Relaxed structures from a DFT study of an adlayer of atomic Si on Si/Ti-terminated Ti5Si3(0001)

They can include metastable forms and reference structures, such as a clean host or a free molecule. Learned potentials proposed many of the starting structures, and made any amorphous part.

A slab (Si57Ti54, net moment 1.1 μB), relaxed in rev-vdW-DF2 with the first 48 atoms held:
111
Lattice="12.894 0 0 -6.447 11.1665 0 0 0 25" pbc="T T F"
Si 6.447 0.807 6
Si 2.525 1.458 6
Si 10.369 1.458 6
Ti 0 1.858 6
Ti 4.838 2.793 6
Ti 8.056 2.793 6
Si 0 4.529 6
Si 3.922 5.18 6
Si 8.972 5.18 6
Ti 6.447 5.58 6
Ti -1.609 6.515 6
Ti 1.609 6.515 6
Si 6.447 8.251 6
Si -2.525 8.902 6
Si 2.525 8.902 6
Ti 0 9.303 6
Ti -4.838 10.237 6
Ti 4.838 10.237 6
Ti 4.298 0 7.276
Ti 8.596 0 7.276
Ti -2.149 3.722 7.276
Ti 2.149 3.722 7.276
Ti -4.298 7.444 7.276
Ti 4.298 7.444 7.276
Ti 1.609 0.929 8.552
Ti 11.285 0.929 8.552
Ti 6.447 1.864 8.552
Si 3.922 2.264 8.552
Si 8.972 2.264 8.552
Si 0 2.915 8.552
Ti 4.838 4.651 8.552
Ti 8.056 4.651 8.552
Ti 0 5.586 8.552
Si -2.525 5.987 8.552
Si 2.525 5.987 8.552
Si 6.447 6.637 8.552
Ti -1.609 8.373 8.552
Ti 1.609 8.373 8.552
Ti 6.447 9.308 8.552
Si -3.922 9.709 8.552
Si 3.922 9.709 8.552
Si 0 10.36 8.552
Ti 4.298 0 9.829
Ti 8.596 0 9.829
Ti -2.149 3.722 9.829
Ti 2.149 3.722 9.829
Ti -4.298 7.444 9.829
Ti 4.298 7.444 9.829
Ti -0.002 1.867 11.045
Ti 4.87 2.808 11.008
Ti 6.47 5.526 11.021
Ti -1.542 6.543 10.98
Ti 1.595 6.534 11.018
Ti 0.013 9.234 10.994
Ti 4.904 10.258 11.042
Si 6.426 0.747 11.107
Si 2.551 1.477 11.076
Si 10.342 1.492 11.129
Ti 7.988 2.831 11.098
Si 3.91 5.195 11.094
Si 6.457 8.195 11.148
Si -2.562 8.898 11.085
Si 2.577 8.916 11.121
Ti -4.881 10.254 11.092
Si 0.011 4.504 11.158
Si 9.023 5.214 11.188
Ti 2.127 11.147 12.437
Ti 2.206 3.736 12.52
Ti 4.304 7.434 12.539
Ti -2.27 11.042 12.496
Ti -2.138 3.735 12.577
Ti -4.284 7.539 12.619
Si -2.434 6.065 13.307
Si -0.036 10.336 13.305
Ti 1.539 0.968 13.441
Si 3.945 2.149 13.357
Si 9.022 2.178 13.447
Si 2.493 6.053 13.4
Si 6.441 6.551 13.404
Si 3.909 9.79 13.401
Ti 11.503 0.869 13.505
Si 0.045 3.03 13.479
Ti 5.013 4.466 13.459
Ti 6.471 1.825 13.553
Ti 1.642 8.481 13.629
Ti 8.029 4.582 13.727
Ti 0.047 5.666 13.65
Ti -1.649 8.444 13.651
Ti 6.352 9.128 13.682
Si -4.057 9.781 13.73
Si 2.459 2.659 15.198
Si 10.612 2.541 15.27
Si -1.964 4.867 15.338
Si 3.812 8.376 15.335
Si 1.983 4.893 15.432
Si 4.073 6.089 15.368
Si -3.162 7.048 15.391
Si 7.473 7.518 15.371
Si -1.307 10.692 15.351
Si 1.149 10.797 15.359
Si 0.059 7.577 15.514
Si -5.718 10.709 15.54
Si 4.631 1.818 15.713
Si 4.839 10.501 15.657
Si 0.236 1.829 15.762
Si 8.361 1.852 15.825
Si 6.307 5.492 15.811
Si 6.497 3.218 15.857
Si -1.798 8.65 16.547
Si 1.801 8.834 16.514
Si -0.018 5.457 16.574

A slab (Si60Ti54, net moment 1 μB), relaxed in rev-vdW-DF2 with the first 48 atoms held:
114
Lattice="12.894 0 0 -6.447 11.1665 0 0 0 25" pbc="T T F"
Si 6.447 0.807 6
Si 2.525 1.458 6
Si 10.369 1.458 6
Ti 0 1.858 6
Ti 4.838 2.793 6
Ti 8.056 2.793 6
Si 0 4.529 6
Si 3.922 5.18 6
Si 8.972 5.18 6
Ti 6.447 5.58 6
Ti -1.609 6.515 6
Ti 1.609 6.515 6
Si 6.447 8.251 6
Si -2.525 8.902 6
Si 2.525 8.902 6
Ti 0 9.303 6
Ti -4.838 10.237 6
Ti 4.838 10.237 6
Ti 4.298 0 7.276
Ti 8.596 0 7.276
Ti -2.149 3.722 7.276
Ti 2.149 3.722 7.276
Ti -4.298 7.444 7.276
Ti 4.298 7.444 7.276
Ti 1.609 0.929 8.552
Ti 11.285 0.929 8.552
Ti 6.447 1.864 8.552
Si 3.922 2.264 8.552
Si 8.972 2.264 8.552
Si 0 2.915 8.552
Ti 4.838 4.651 8.552
Ti 8.056 4.651 8.552
Ti 0 5.586 8.552
Si -2.525 5.987 8.552
Si 2.525 5.987 8.552
Si 6.447 6.637 8.552
Ti -1.609 8.373 8.552
Ti 1.609 8.373 8.552
Ti 6.447 9.308 8.552
Si -3.922 9.709 8.552
Si 3.922 9.709 8.552
Si 0 10.36 8.552
Ti 4.298 0 9.829
Ti 8.596 0 9.829
Ti -2.149 3.722 9.829
Ti 2.149 3.722 9.829
Ti -4.298 7.444 9.829
Ti 4.298 7.444 9.829
Si 10.335 1.478 11.039
Ti 0.015 1.838 11.006
Ti 4.862 2.79 11.006
Si 3.888 5.199 11.039
Ti 6.462 5.561 11.007
Ti -1.585 6.513 11.007
Si -2.56 8.922 11.04
Ti 0.013 9.282 11.006
Ti 4.862 10.235 11.006
Ti 7.944 2.858 11.079
Ti 1.496 6.58 11.079
Ti -4.952 10.303 11.08
Si 6.452 0.745 11.179
Si 2.58 1.484 11.178
Si 0.005 4.468 11.18
Si 9.027 5.206 11.179
Si 6.452 8.19 11.178
Si 2.58 8.929 11.18
Ti 8.694 0.055 12.572
Ti 10.747 3.61 12.574
Ti 2.247 3.777 12.573
Ti 4.301 7.332 12.572
Ti -4.201 7.498 12.571
Ti -2.148 11.056 12.571
Ti 11.687 0.697 13.212
Ti 5.236 4.421 13.214
Ti -1.212 8.144 13.215
Si 3.977 2.196 13.4
Si 0.088 2.902 13.4
Si -2.47 5.917 13.4
Si 6.534 6.624 13.402
Si 3.976 9.639 13.4
Si 0.087 10.349 13.399
Si 8.796 2.366 13.456
Si 2.348 6.089 13.457
Si -4.096 9.809 13.456
Ti 1.689 1.022 13.675
Ti 6.406 1.75 13.675
Ti 8.135 4.744 13.675
Ti -0.041 5.471 13.676
Ti 1.688 8.468 13.677
Ti 6.406 9.193 13.675
Si 2.794 2.904 15.439
Si -1.119 3.574 15.437
Si -3.653 6.627 15.44
Si 5.327 7.296 15.44
Si 2.793 10.348 15.439
Si -1.118 11.017 15.439
Si 8.331 1.286 15.535
Si -0.168 1.444 15.544
Si 5.114 3.146 15.546
Si 9.498 3.308 15.535
Si 1.884 5.008 15.536
Si 6.278 5.167 15.546
Si -1.334 6.868 15.547
Si 3.05 7.03 15.537
Si -4.564 8.731 15.535
Si -0.167 8.888 15.546
Si 5.113 10.59 15.544
Si -3.396 10.752 15.535
Si 1.84 1.2 16.708
Si 6.328 1.529 16.708
Si 8.287 4.923 16.708
Si -0.12 5.25 16.709
Si 1.84 8.644 16.711
Si 6.328 8.974 16.709

A slab (Si60Ti54, net moment 1.1 μB), relaxed in rev-vdW-DF2 with the first 48 atoms held:
114
Lattice="12.894 0 0 -6.447 11.1665 0 0 0 25" pbc="T T F"
Si 6.447 0.807 6
Si 2.525 1.458 6
Si 10.369 1.458 6
Ti 0 1.858 6
Ti 4.838 2.793 6
Ti 8.056 2.793 6
Si 0 4.529 6
Si 3.922 5.18 6
Si 8.972 5.18 6
Ti 6.447 5.58 6
Ti -1.609 6.515 6
Ti 1.609 6.515 6
Si 6.447 8.251 6
Si -2.525 8.902 6
Si 2.525 8.902 6
Ti 0 9.303 6
Ti -4.838 10.237 6
Ti 4.838 10.237 6
Ti 4.298 0 7.276
Ti 8.596 0 7.276
Ti -2.149 3.722 7.276
Ti 2.149 3.722 7.276
Ti -4.298 7.444 7.276
Ti 4.298 7.444 7.276
Ti 1.609 0.929 8.552
Ti 11.285 0.929 8.552
Ti 6.447 1.864 8.552
Si 3.922 2.264 8.552
Si 8.972 2.264 8.552
Si 0 2.915 8.552
Ti 4.838 4.651 8.552
Ti 8.056 4.651 8.552
Ti 0 5.586 8.552
Si -2.525 5.987 8.552
Si 2.525 5.987 8.552
Si 6.447 6.637 8.552
Ti -1.609 8.373 8.552
Ti 1.609 8.373 8.552
Ti 6.447 9.308 8.552
Si -3.922 9.709 8.552
Si 3.922 9.709 8.552
Si 0 10.36 8.552
Ti 4.298 0 9.829
Ti 8.596 0 9.829
Ti -2.149 3.722 9.829
Ti 2.149 3.722 9.829
Ti -4.298 7.444 9.829
Ti 4.298 7.444 9.829
Ti 0.014 1.832 11.04
Ti 4.867 2.794 11.04
Ti 6.461 5.554 11.04
Ti -1.58 6.516 11.04
Ti 0.014 9.277 11.04
Ti 4.867 10.238 11.04
Si 6.449 0.769 11.12
Si 2.559 1.475 11.12
Si 10.346 1.471 11.093
Ti 8.015 2.817 11.082
Si 0.002 4.491 11.12
Si 3.899 5.193 11.094
Si 9.006 5.197 11.12
Ti 1.568 6.539 11.082
Si 6.449 8.213 11.12
Si -2.548 8.915 11.093
Si 2.559 8.919 11.12
Ti -4.879 10.261 11.082
Ti 8.63 0.018 12.489
Ti 2.183 3.74 12.489
Ti 10.746 3.684 12.489
Ti 4.3 7.406 12.489
Ti -4.264 7.462 12.489
Ti -2.147 11.128 12.489
Ti 11.466 0.824 13.442
Ti 5.019 4.546 13.442
Ti -1.428 8.268 13.442
Si 3.953 2.267 13.457
Si 8.932 2.287 13.524
Si 0.013 2.888 13.457
Si -2.494 5.989 13.457
Si 2.485 6.009 13.524
Si 6.46 6.61 13.457
Si -3.961 9.732 13.524
Si 3.953 9.711 13.457
Si 0.013 10.332 13.457
Ti 1.653 0.969 13.641
Ti 6.433 1.806 13.641
Ti 8.1 4.692 13.641
Ti -0.013 5.528 13.64
Ti 1.653 8.414 13.641
Ti 6.434 9.251 13.641
Si 9.441 0.361 15.008
Si 10.854 2.808 15.008
Si 2.995 4.083 15.008
Si 4.408 6.531 15.008
Si -3.452 7.805 15.008
Si -2.039 10.253 15.008
Si 6.568 3.652 15.475
Si 0.121 7.375 15.475
Si -6.327 11.097 15.475
Si 3.946 1.25 15.661
Si 0.89 3.402 15.661
Si -2.501 4.972 15.662
Si 7.337 7.124 15.661
Si 3.946 8.695 15.662
Si 0.89 10.846 15.662
Si 11.117 1.025 16.515
Si 4.671 4.748 16.515
Si -1.776 8.47 16.515
Si 1.709 1.338 16.594
Si 6.142 1.573 16.595
Si 8.156 5.06 16.595
Si -0.304 5.295 16.594
Si 1.709 8.783 16.595
Si 6.142 9.018 16.595

A slab (Si64Ti54, net moment 1.1 μB), relaxed in rev-vdW-DF2 with the first 48 atoms held:
118
Lattice="12.894 0 0 -6.447 11.1665 0 0 0 25" pbc="T T F"
Si 6.447 0.807 6
Si 2.525 1.458 6
Si 10.369 1.458 6
Ti 0 1.858 6
Ti 4.838 2.793 6
Ti 8.056 2.793 6
Si 0 4.529 6
Si 3.922 5.18 6
Si 8.972 5.18 6
Ti 6.447 5.58 6
Ti -1.609 6.515 6
Ti 1.609 6.515 6
Si 6.447 8.251 6
Si -2.525 8.902 6
Si 2.525 8.902 6
Ti 0 9.303 6
Ti -4.838 10.237 6
Ti 4.838 10.237 6
Ti 4.298 0 7.276
Ti 8.596 0 7.276
Ti -2.149 3.722 7.276
Ti 2.149 3.722 7.276
Ti -4.298 7.444 7.276
Ti 4.298 7.444 7.276
Ti 1.609 0.929 8.552
Ti 11.285 0.929 8.552
Ti 6.447 1.864 8.552
Si 3.922 2.264 8.552
Si 8.972 2.264 8.552
Si 0 2.915 8.552
Ti 4.838 4.651 8.552
Ti 8.056 4.651 8.552
Ti 0 5.586 8.552
Si -2.525 5.987 8.552
Si 2.525 5.987 8.552
Si 6.447 6.637 8.552
Ti -1.609 8.373 8.552
Ti 1.609 8.373 8.552
Ti 6.447 9.308 8.552
Si -3.922 9.709 8.552
Si 3.922 9.709 8.552
Si 0 10.36 8.552
Ti 4.298 0 9.829
Ti 8.596 0 9.829
Ti -2.149 3.722 9.829
Ti 2.149 3.722 9.829
Ti -4.298 7.444 9.829
Ti 4.298 7.444 9.829
Si 6.439 0.796 11.034
Ti 4.884 2.838 10.976
Si -0.019 4.497 11.047
Ti -1.58 6.539 10.997
Ti 1.598 6.533 11.043
Ti -4.849 10.26 11.034
Ti 4.863 10.277 11.046
Si 2.562 1.48 11.112
Ti 0.006 1.81 11.106
Ti 8.012 2.839 11.085
Si 9.009 5.218 11.143
Ti 6.46 5.594 11.094
Si 6.432 8.244 11.123
Si -2.539 8.92 11.135
Ti 0.013 9.261 11.142
Si 10.335 1.489 11.192
Si 3.914 5.214 11.165
Si 2.574 8.912 11.167
Ti 8.5 0.019 12.424
Ti 2.095 3.734 12.416
Ti -4.308 7.506 12.434
Ti -2.115 11.16 12.416
Ti 10.693 3.738 12.535
Ti 4.314 7.43 12.614
Si 3.94 2.296 13.23
Ti -0.015 5.684 13.407
Si -2.51 6.055 13.384
Si 3.872 9.755 13.387
Si 2.514 5.922 13.46
Si 6.5 6.668 13.529
Si -3.928 9.809 13.454
Ti 6.366 1.71 13.63
Si 8.937 2.258 13.572
Si -0.067 3.027 13.555
Ti 6.45 9.354 13.617
Si -0.047 10.294 13.623
Ti 1.666 1.109 13.67
Ti 5.029 4.522 13.745
Ti 8.17 4.773 13.745
Ti 1.637 8.356 13.694
Ti -1.643 8.343 13.819
Ti 11.24 0.957 13.972
Si 4.032 0.227 14.892
Si 2.534 3.54 14.87
Si -4.07 7.644 14.898
Si 2.147 11.029 14.893
Si 10.223 4.215 15.402
Si 3.352 7.133 15.357
Si 7.338 3.121 15.482
Si -5.887 10.96 15.524
Si 4.859 2.496 15.639
Si 0.213 7.086 15.584
Si 5.621 7.818 15.607
Si 4.59 10.072 15.745
Si 0.167 2.217 15.846
Si -0.346 4.628 15.891
Si 6.609 5.565 15.859
Si 9.896 1.925 16.035
Si -0.094 9.543 15.965
Si 2.457 1.474 16.358
Si -2.06 7.306 16.371
Si 2.274 9.034 16.425
Si -2.607 9.565 16.433
Si 2.661 5.215 16.574
Si 8.889 5.769 16.614
Si 7.665 8.967 16.608
Si 7.694 1.153 16.819
Si 4.91 4.403 16.927
Si 11.676 0.745 17.145
Si 0.621 5.909 17.702

A slab (Si64Ti54, net moment 1.1 μB), relaxed in rev-vdW-DF2 with the first 48 atoms held:
118
Lattice="12.894 0 0 -6.447 11.1665 0 0 0 25" pbc="T T F"
Si 6.447 0.807 6
Si 2.525 1.458 6
Si 10.369 1.458 6
Ti 0 1.858 6
Ti 4.838 2.793 6
Ti 8.056 2.793 6
Si 0 4.529 6
Si 3.922 5.18 6
Si 8.972 5.18 6
Ti 6.447 5.58 6
Ti -1.609 6.515 6
Ti 1.609 6.515 6
Si 6.447 8.251 6
Si -2.525 8.902 6
Si 2.525 8.902 6
Ti 0 9.303 6
Ti -4.838 10.237 6
Ti 4.838 10.237 6
Ti 4.298 0 7.276
Ti 8.596 0 7.276
Ti -2.149 3.722 7.276
Ti 2.149 3.722 7.276
Ti -4.298 7.444 7.276
Ti 4.298 7.444 7.276
Ti 1.609 0.929 8.552
Ti 11.285 0.929 8.552
Ti 6.447 1.864 8.552
Si 3.922 2.264 8.552
Si 8.972 2.264 8.552
Si 0 2.915 8.552
Ti 4.838 4.651 8.552
Ti 8.056 4.651 8.552
Ti 0 5.586 8.552
Si -2.525 5.987 8.552
Si 2.525 5.987 8.552
Si 6.447 6.637 8.552
Ti -1.609 8.373 8.552
Ti 1.609 8.373 8.552
Ti 6.447 9.308 8.552
Si -3.922 9.709 8.552
Si 3.922 9.709 8.552
Si 0 10.36 8.552
Ti 4.298 0 9.829
Ti 8.596 0 9.829
Ti -2.149 3.722 9.829
Ti 2.149 3.722 9.829
Ti -4.298 7.444 9.829
Ti 4.298 7.444 9.829
Ti -0.021 1.843 11.035
Ti 8.009 2.819 11.02
Ti 1.574 6.542 10.983
Si 6.435 8.223 11.037
Ti -4.909 10.278 10.968
Si 6.447 0.772 11.137
Si 2.54 1.474 11.101
Ti 4.842 2.807 11.093
Si -0.003 4.506 11.146
Si 3.878 5.177 11.14
Si 9.002 5.192 11.059
Ti 6.438 5.535 11.072
Ti -1.585 6.558 11.113
Si 2.53 8.947 11.079
Ti 4.857 10.252 11.091
Si 10.32 1.481 11.215
Si -2.593 8.933 11.171
Ti -0.035 9.278 11.161
Ti 4.297 7.452 12.346
Ti 8.52 7.411 12.413
Ti 4.243 0.008 12.493
Ti 2.159 3.666 12.514
Ti -2.143 3.846 12.587
Ti 2.096 11.114 12.652
Si 2.504 5.967 13.249
Si 9.026 2.291 13.316
Si -4.079 9.688 13.291
Si -0.013 2.877 13.394
Si 4.004 2.245 13.519
Ti 7.988 4.675 13.466
Si 6.363 6.613 13.494
Ti 1.572 8.301 13.453
Si 3.886 9.636 13.48
Ti 1.563 0.907 13.586
Ti 6.524 1.94 13.596
Ti -0.01 5.772 13.593
Si -2.604 6.091 13.576
Ti 6.356 9.205 13.561
Ti 11.365 0.798 13.733
Si -0.113 10.404 13.691
Ti 4.764 4.66 13.793
Ti -1.788 8.493 13.861
Si 4.021 7.248 14.733
Si 8.38 7.588 14.877
Si -2.909 10.858 15.035
Si 2.297 2.84 15.108
Si -1.112 4.03 15.229
Si 1.811 10.132 15.229
Si 9.51 3.651 15.259
Si 9.145 1.141 15.442
Si 1.863 5.082 15.37
Si 6.678 3.736 15.482
Si -5.967 10.74 15.454
Si 0.325 7.538 15.558
Si 5.493 0.89 15.824
Si -0.113 1.966 15.815
Si 4.747 9.584 15.84
Si -2.088 6.73 15.912
Si 6.317 6.036 15.953
Si 4.459 3.062 16.107
Si -0.539 9.648 16.132
Si 8.665 5.556 16.438
Si 2.584 8.169 16.404
Si 4.001 5.424 16.51
Si 6.846 8.568 16.525
Si -2.847 8.93 16.501
Si 1.995 0.96 16.645
Si 11.084 0.618 16.745
Si 7.344 1.946 16.821
Si -0.122 5.549 16.794

A slab (Si64Ti54, net moment 1 μB), relaxed in rev-vdW-DF2 with the first 48 atoms held:
118
Lattice="12.894 0 0 -6.447 11.1665 0 0 0 25" pbc="T T F"
Si 6.447 0.807 6
Si 2.525 1.458 6
Si 10.369 1.458 6
Ti 0 1.858 6
Ti 4.838 2.793 6
Ti 8.056 2.793 6
Si 0 4.529 6
Si 3.922 5.18 6
Si 8.972 5.18 6
Ti 6.447 5.58 6
Ti -1.609 6.515 6
Ti 1.609 6.515 6
Si 6.447 8.251 6
Si -2.525 8.902 6
Si 2.525 8.902 6
Ti 0 9.303 6
Ti -4.838 10.237 6
Ti 4.838 10.237 6
Ti 4.298 0 7.276
Ti 8.596 0 7.276
Ti -2.149 3.722 7.276
Ti 2.149 3.722 7.276
Ti -4.298 7.444 7.276
Ti 4.298 7.444 7.276
Ti 1.609 0.929 8.552
Ti 11.285 0.929 8.552
Ti 6.447 1.864 8.552
Si 3.922 2.264 8.552
Si 8.972 2.264 8.552
Si 0 2.915 8.552
Ti 4.838 4.651 8.552
Ti 8.056 4.651 8.552
Ti 0 5.586 8.552
Si -2.525 5.987 8.552
Si 2.525 5.987 8.552
Si 6.447 6.637 8.552
Ti -1.609 8.373 8.552
Ti 1.609 8.373 8.552
Ti 6.447 9.308 8.552
Si -3.922 9.709 8.552
Si 3.922 9.709 8.552
Si 0 10.36 8.552
Ti 4.298 0 9.829
Ti 8.596 0 9.829
Ti -2.149 3.722 9.829
Ti 2.149 3.722 9.829
Ti -4.298 7.444 9.829
Ti 4.298 7.444 9.829
Ti 8.033 2.823 11.024
Si -0.017 4.497 11.047
Ti 6.438 5.535 11.003
Ti 1.587 6.519 11.027
Ti -1.587 6.567 11.027
Ti -4.903 10.263 11
Si 6.442 0.783 11.082
Si 2.546 1.48 11.098
Si 10.329 1.467 11.134
Ti 0 1.806 11.074
Ti 4.871 2.82 11.078
Si 9.004 5.227 11.103
Si 2.541 8.896 11.119
Ti -0.018 9.248 11.073
Ti 4.842 10.239 11.095
Si 3.894 5.223 11.174
Si 6.443 8.206 11.168
Si -2.575 8.954 11.207
Ti 2.105 3.724 12.408
Ti 10.7 3.711 12.416
Ti 2.12 11.138 12.403
Ti 4.313 0.149 12.531
Ti -4.29 7.502 12.605
Ti 4.294 7.514 12.622
Si 6.486 6.547 13.349
Si -3.919 9.894 13.329
Si 8.937 2.22 13.401
Si -0.117 2.949 13.44
Ti -0.006 5.595 13.44
Si -2.496 5.958 13.41
Si 2.487 5.993 13.373
Si 3.964 2.477 13.508
Ti 8.103 4.623 13.529
Si -0.057 10.334 13.457
Ti 6.453 9.373 13.622
Si 3.897 9.8 13.568
Ti 1.631 1.128 13.728
Ti 6.462 1.758 13.651
Ti 1.548 8.372 13.688
Ti -1.671 8.332 13.809
Ti 11.146 1.059 14.21
Ti 4.745 4.799 14.181
Si 1.814 3.986 14.843
Si 2.122 11.132 14.851
Si 10.332 3.767 14.955
Si 3.923 0.579 15.111
Si 5.357 7.46 15.193
Si -4.392 8.585 15.2
Si 9.002 6.335 15.414
Si 0.069 7.104 15.496
Si 3.084 7.099 15.455
Si 7.689 3.168 15.563
Si -6.014 10.99 15.569
Si 5.204 2.522 15.816
Si 6.765 5.419 15.804
Si -0.065 9.586 15.759
Si 0.112 2.32 15.923
Si -0.504 4.671 15.943
Si 4.529 10.171 16.058
Si 9.593 1.792 16.256
Si -2.432 9.518 16.266
Si 2.21 9.134 16.456
Si 7.1 0.916 16.566
Si 2.975 5.051 16.58
Si 2.105 1.124 16.664
Si -2.06 7.196 16.726
Si 6.549 8.85 16.704
Si 5.151 4.364 17.238
Si 11.537 0.969 17.331
Si -0.064 6.227 17.717

A slab (Si64Ti54, net moment 1.1 μB), relaxed in rev-vdW-DF2 with the first 48 atoms held:
118
Lattice="12.894 0 0 -6.447 11.1665 0 0 0 25" pbc="T T F"
Si 6.447 0.807 6
Si 2.525 1.458 6
Si 10.369 1.458 6
Ti 0 1.858 6
Ti 4.838 2.793 6
Ti 8.056 2.793 6
Si 0 4.529 6
Si 3.922 5.18 6
Si 8.972 5.18 6
Ti 6.447 5.58 6
Ti -1.609 6.515 6
Ti 1.609 6.515 6
Si 6.447 8.251 6
Si -2.525 8.902 6
Si 2.525 8.902 6
Ti 0 9.303 6
Ti -4.838 10.237 6
Ti 4.838 10.237 6
Ti 4.298 0 7.276
Ti 8.596 0 7.276
Ti -2.149 3.722 7.276
Ti 2.149 3.722 7.276
Ti -4.298 7.444 7.276
Ti 4.298 7.444 7.276
Ti 1.609 0.929 8.552
Ti 11.285 0.929 8.552
Ti 6.447 1.864 8.552
Si 3.922 2.264 8.552
Si 8.972 2.264 8.552
Si 0 2.915 8.552
Ti 4.838 4.651 8.552
Ti 8.056 4.651 8.552
Ti 0 5.586 8.552
Si -2.525 5.987 8.552
Si 2.525 5.987 8.552
Si 6.447 6.637 8.552
Ti -1.609 8.373 8.552
Ti 1.609 8.373 8.552
Ti 6.447 9.308 8.552
Si -3.922 9.709 8.552
Si 3.922 9.709 8.552
Si 0 10.36 8.552
Ti 4.298 0 9.829
Ti 8.596 0 9.829
Ti -2.149 3.722 9.829
Ti 2.149 3.722 9.829
Ti -4.298 7.444 9.829
Ti 4.298 7.444 9.829
Ti -0.011 1.815 11.038
Ti 8.018 2.819 10.987
Ti 6.435 5.555 11.041
Ti 1.564 6.536 11.006
Ti -4.904 10.251 11.006
Si 6.441 0.783 11.076
Si 2.551 1.468 11.078
Ti 4.868 2.838 11.105
Si -0.014 4.49 11.114
Si 9.009 5.206 11.108
Ti -1.576 6.555 11.059
Si 6.418 8.212 11.139
Si 2.541 8.901 11.085
Ti -0.023 9.271 11.07
Ti 4.84 10.256 11.089
Si 10.335 1.486 11.162
Si 3.877 5.231 11.177
Si -2.58 8.923 11.173
Ti 2.173 3.694 12.422
Ti 2.131 11.123 12.4
Ti 4.314 0.048 12.475
Ti -2.147 3.745 12.57
Ti 8.524 7.426 12.572
Ti 4.241 7.496 12.611
Si 8.938 2.236 13.277
Si -3.926 9.747 13.32
Si 0.05 2.855 13.41
Ti 7.913 4.554 13.438
Si 2.428 5.961 13.366
Si 3.955 2.284 13.53
Si -2.556 6.011 13.47
Si 6.369 6.559 13.475
Si -0.027 10.379 13.516
Ti 1.649 0.928 13.576
Ti 6.445 1.843 13.582
Ti -0.087 5.565 13.584
Ti 1.631 8.453 13.595
Ti 6.454 9.348 13.583
Si 3.914 9.767 13.626
Ti 11.229 0.968 13.743
Ti -1.594 8.36 13.7
Ti 4.683 4.653 14.22
Si 8.605 0.333 14.84
Si 2.128 3.236 14.937
Si -2.673 11.127 15.045
Si 9.491 3.602 15.182
Si -1.095 3.758 15.294
Si 8.652 6.167 15.329
Si 5.332 7.683 15.316
Si -4.385 8.514 15.276
Si 0.093 0.057 15.412
Si 3.091 7.114 15.407
Si 0.425 7.217 15.41
Si 6.844 3.47 15.53
Si -1.989 6.695 15.935
Si 0.105 9.579 15.877
Si 4.76 2.167 15.976
Si 6.458 5.716 16.244
Si 2.45 9.309 16.229
Si 4.067 11.162 16.267
Si 6.825 1.014 16.368
Si 1.955 1.282 16.409
Si 2.778 4.974 16.426
Si -2.209 9.05 16.448
Si 6.631 9.201 16.606
Si -0.65 1.929 16.756
Si -0.063 5.407 16.768
Si 8.913 2.098 16.912
Si 4.875 4.233 17.223
Si 10.567 1.184 18.364
